Relaxed structures: Pnma ZrGe(001) on Fm-3m Al(110)

2 cells of ZrGe(001) on 5 of Al(110), with [010] along [001]; the film is strained by +1.9% and −0.7% in the plane and −0.3% along its normal. The learned potential PET-MAD placed the film on the substrate, for up to three pairs of terminations. DFT then relaxed up to 6 Å on each side of the interface, with the rest of the substrate held and the rest of the film rigid, and the same atoms of each slab alone.

The interface (45 Al, 20 Ge and 20 Zr atoms), relaxed in r2SCAN+rVV10:
85
Lattice="0 3.9777 0 -14.0635 0 0 0 0 38.4" pbc="T T F"
Al -11.251 0.001 6.743
Al -8.438 0.001 6.743
Al -5.626 0.001 6.743
Al -2.813 0.001 6.743
Al 0 0.001 6.743
Al -12.658 1.988 8.062
Al -9.845 1.988 8.062
Al -7.033 1.988 8.062
Al -4.22 1.988 8.062
Al -1.407 1.988 8.062
Al -11.25 3.976 9.535
Al -8.437 3.976 9.535
Al -5.624 3.976 9.535
Al -2.812 3.976 9.535
Al 0.001 3.976 9.535
Al -12.656 1.987 10.905
Al -9.843 1.987 10.905
Al -7.031 1.987 10.905
Al -4.218 1.987 10.905
Al -1.405 1.987 10.905
Al -11.251 0 12.345
Al -8.438 0 12.345
Al -5.625 0 12.345
Al -2.813 0 12.345
Al 0 0 12.345
Al -9.842 1.99 13.74
Al -12.661 1.99 13.782
Al -7.015 1.99 13.771
Al -4.196 1.99 13.804
Al -1.423 1.99 13.774
Al -8.443 0.003 15.114
Al -0.024 0.002 15.143
Al -11.246 0.002 15.184
Al -5.568 0.003 15.164
Al -2.836 0.003 15.3
Al -12.576 1.993 16.641
Al -9.819 1.992 16.643
Al -7.045 1.993 16.584
Al -1.424 1.992 16.637
Al -4.102 1.994 16.853
Al -13.961 0.004 17.788
Al -5.667 0.007 17.818
Al -8.518 0.004 17.928
Al -11.169 0.005 18.027
Al -2.807 0.006 18.57
Zr -12.555 1.998 19.786
Zr -5.125 1.998 19.808
Ge -7.137 0.01 19.991
Ge -0.418 0.01 20.124
Ge -10.764 0.01 20.753
Zr -8.811 2 20.997
Ge -3.744 0.01 21.073
Zr -1.882 1.999 21.173
Zr -13.337 0.011 22.584
Zr -6.357 0.011 22.577
Ge -11.431 2 22.578
Ge -4.444 2.001 22.685
Ge -7.979 2 23.639
Ge -0.899 2 23.695
Zr -9.884 0.012 23.771
Zr -2.837 0.012 23.821
Zr -12.396 2.004 25.239
Zr -5.364 2.004 25.239
Ge -7.291 0.011 25.353
Ge -0.259 0.011 25.353
Ge -10.807 0.011 26.39
Ge -3.775 0.011 26.39
Zr -8.881 2.007 26.504
Zr -1.849 2.007 26.504
Zr -13.393 0.024 27.934
Zr -6.361 0.024 27.934
Ge -11.464 2.013 28.037
Ge -4.432 2.013 28.037
Ge -7.91 2.015 29.114
Ge -0.878 2.015 29.114
Zr -9.85 0.025 29.154
Zr -2.818 0.025 29.154
Zr -12.392 2.014 30.625
Zr -5.36 2.014 30.625
Ge -7.199 0.024 31.19
Ge -0.167 0.024 31.19
Zr -9.032 2.014 31.692
Zr -2.001 2.014 31.692
Ge -10.851 0.026 31.772
Ge -3.819 0.026 31.772

The strained slab of Pnma ZrGe(001) alone (20 Ge and 20 Zr atoms), relaxed in r2SCAN+rVV10:
40
Lattice="0 3.9777 0 -14.0635 0 0 0 0 25.6" pbc="T T F"
Ge -7.368 0.016 6.838
Ge -0.337 0.016 6.838
Zr -12.587 2.005 6.941
Zr -5.555 2.005 6.941
Ge -10.756 0.017 7.6
Ge -3.724 0.017 7.6
Zr -8.858 2.005 8.073
Zr -1.826 2.005 8.073
Zr -13.388 0.016 9.488
Zr -6.356 0.016 9.488
Ge -11.476 2.005 9.558
Ge -4.444 2.005 9.558
Ge -7.972 2.004 10.644
Ge -0.94 2.004 10.644
Zr -9.918 0.017 10.671
Zr -2.886 0.017 10.671
Zr -12.41 2.007 12.168
Zr -5.379 2.007 12.168
Ge -7.305 0.014 12.282
Ge -0.273 0.014 12.282
Ge -10.821 0.014 13.319
Ge -3.789 0.014 13.319
Zr -8.895 2.01 13.433
Zr -1.863 2.01 13.433
Zr -13.407 0.027 14.863
Zr -6.375 0.027 14.863
Ge -11.478 2.016 14.965
Ge -4.446 2.016 14.965
Ge -7.924 2.018 16.043
Ge -0.892 2.018 16.043
Zr -9.864 0.028 16.083
Zr -2.832 0.028 16.083
Zr -12.406 2.017 17.554
Zr -5.375 2.017 17.554
Ge -7.213 0.027 18.118
Ge -0.182 0.027 18.118
Zr -9.047 2.018 18.62
Zr -2.015 2.018 18.62
Ge -10.865 0.03 18.701
Ge -3.833 0.03 18.701
